Relaxed surfaces of SnGe3B12 (Imm2)

Miller indices refer to the conventional cell with roughly a = 8.6 Å, b = 13.1 Å, c = 6.3 Å. A slab's termination, or an adsorbate's site, needn't be the most stable one. Unless it was free, the lattice is the bulk crystal's, which may come from another functional.

A (010) slab (48 B, 12 Ge and 4 Sn atoms), relaxed in r2SCAN:
64
Lattice="6.271 0 0 0 8.6063 0 0 0 27.4027" pbc="T T F"
Sn 4.83 6.417 7.686
Ge 4.917 2.299 7.937
Ge 0.027 4.285 8.183
Ge 3.144 0.081 8.328
B 3.309 3.368 9.018
B 3.282 5.191 8.995
B 6.057 0.915 9.083
B 6.088 7.776 9.056
B 1.804 4.279 9.31
B 1.307 0.041 9.393
B 4.666 4.3 9.616
B 4.722 0.009 9.727
B 2.148 2.808 10.327
B 2.143 5.797 10.289
B 0.959 7.131 10.332
B 0.951 1.498 10.38
B 4.125 2.805 10.512
B 4.129 5.805 10.467
B 5.277 7.12 10.516
B 5.264 1.493 10.564
B 1.416 0.002 11.238
B 1.684 4.31 11.166
B 4.52 4.312 11.366
B 4.887 8.596 11.454
B 3.078 5.211 11.739
B 3.075 3.428 11.763
B 0.04 0.913 11.88
B 0.043 7.677 11.858
Ge 6.252 4.314 12.406
Ge 3.13 8.604 12.401
Ge 0.288 1.933 13.708
Sn 2.829 2.377 13.706
Sn 2.829 6.229 13.697
Ge 0.288 6.673 13.694
Ge 3.13 0.003 15.001
Ge 6.252 4.292 14.997
B 0.043 0.929 15.545
B 0.04 7.693 15.523
B 3.075 5.179 15.639
B 3.078 3.395 15.664
B 4.887 0.011 15.949
B 4.52 4.294 16.037
B 1.684 4.296 16.236
B 1.416 8.604 16.165
B 5.264 7.113 16.839
B 5.277 1.486 16.887
B 4.129 2.802 16.936
B 4.125 5.801 16.89
B 0.951 7.108 17.023
B 0.959 1.475 17.071
B 2.143 2.81 17.113
B 2.148 5.799 17.076
B 4.722 8.597 17.675
B 4.666 4.306 17.787
B 1.307 8.565 18.01
B 1.804 4.327 18.093
B 6.088 0.83 18.347
B 6.057 7.691 18.32
B 3.282 3.415 18.408
B 3.309 5.238 18.384
Ge 3.144 8.525 19.075
Ge 0.027 4.322 19.22
Ge 4.917 6.307 19.466
Sn 4.83 2.189 19.717

A (010) slab (48 B, 12 Ge and 4 Sn atoms), relaxed in r2SCAN with the first 24 atoms held:
64
Lattice="6.271 0 0 0 8.6063 0 0 0 26.1087" pbc="T T F"
B 0.984 1.496 10.445
B 0.984 7.111 10.445
B 5.289 1.496 10.454
B 5.289 7.111 10.454
B 1.409 0 11.341
B 1.72 4.303 11.271
B 4.541 4.303 11.282
B 4.877 0 11.352
B 3.14 3.404 11.759
B 3.14 5.202 11.759
B 6.269 0.928 11.868
B 6.269 7.678 11.868
Ge 3.162 0 12.407
Ge 6.244 4.303 12.406
Ge 0.279 1.938 13.701
Sn 2.843 2.372 13.701
Sn 2.843 6.234 13.701
Ge 0.279 6.669 13.701
Ge 3.162 0 14.995
Ge 6.244 4.303 14.997
B 6.269 0.928 15.535
B 6.269 7.678 15.535
B 3.14 3.404 15.644
B 3.14 5.202 15.644
Sn 0.088 1.93 6.809
Sn 0.088 6.677 6.809
Ge 3.761 2.087 7.475
Ge 3.761 6.52 7.475
Ge 3.077 0 8.42
Ge 0.035 4.303 8.351
B 3.187 3.409 8.987
B 3.187 5.197 8.987
B 6.239 0.899 9.052
B 6.239 7.707 9.052
B 1.743 4.303 9.473
B 4.602 4.303 9.535
B 1.392 0 9.553
B 4.824 0 9.593
B 2.158 2.81 10.386
B 4.132 2.805 10.424
B 2.158 5.797 10.386
B 4.132 5.801 10.424
B 4.875 0 16.049
B 1.413 0 16.058
B 1.71 4.303 16.121
B 4.547 4.303 16.111
B 0.994 1.502 16.963
B 5.28 1.504 16.956
B 2.133 2.799 17.009
B 4.139 2.797 17.002
B 2.133 5.807 17.009
B 4.139 5.809 17.002
B 0.994 7.104 16.963
B 5.28 7.102 16.956
B 1.448 0 17.862
B 4.819 0 17.851
B 1.684 4.303 17.93
B 4.593 4.303 17.918
B 6.27 0.815 18.213
B 6.27 7.792 18.213
B 3.138 3.483 18.263
B 3.138 5.124 18.263
Ge 3.141 0 19.166
Ge 6.267 4.303 19.243
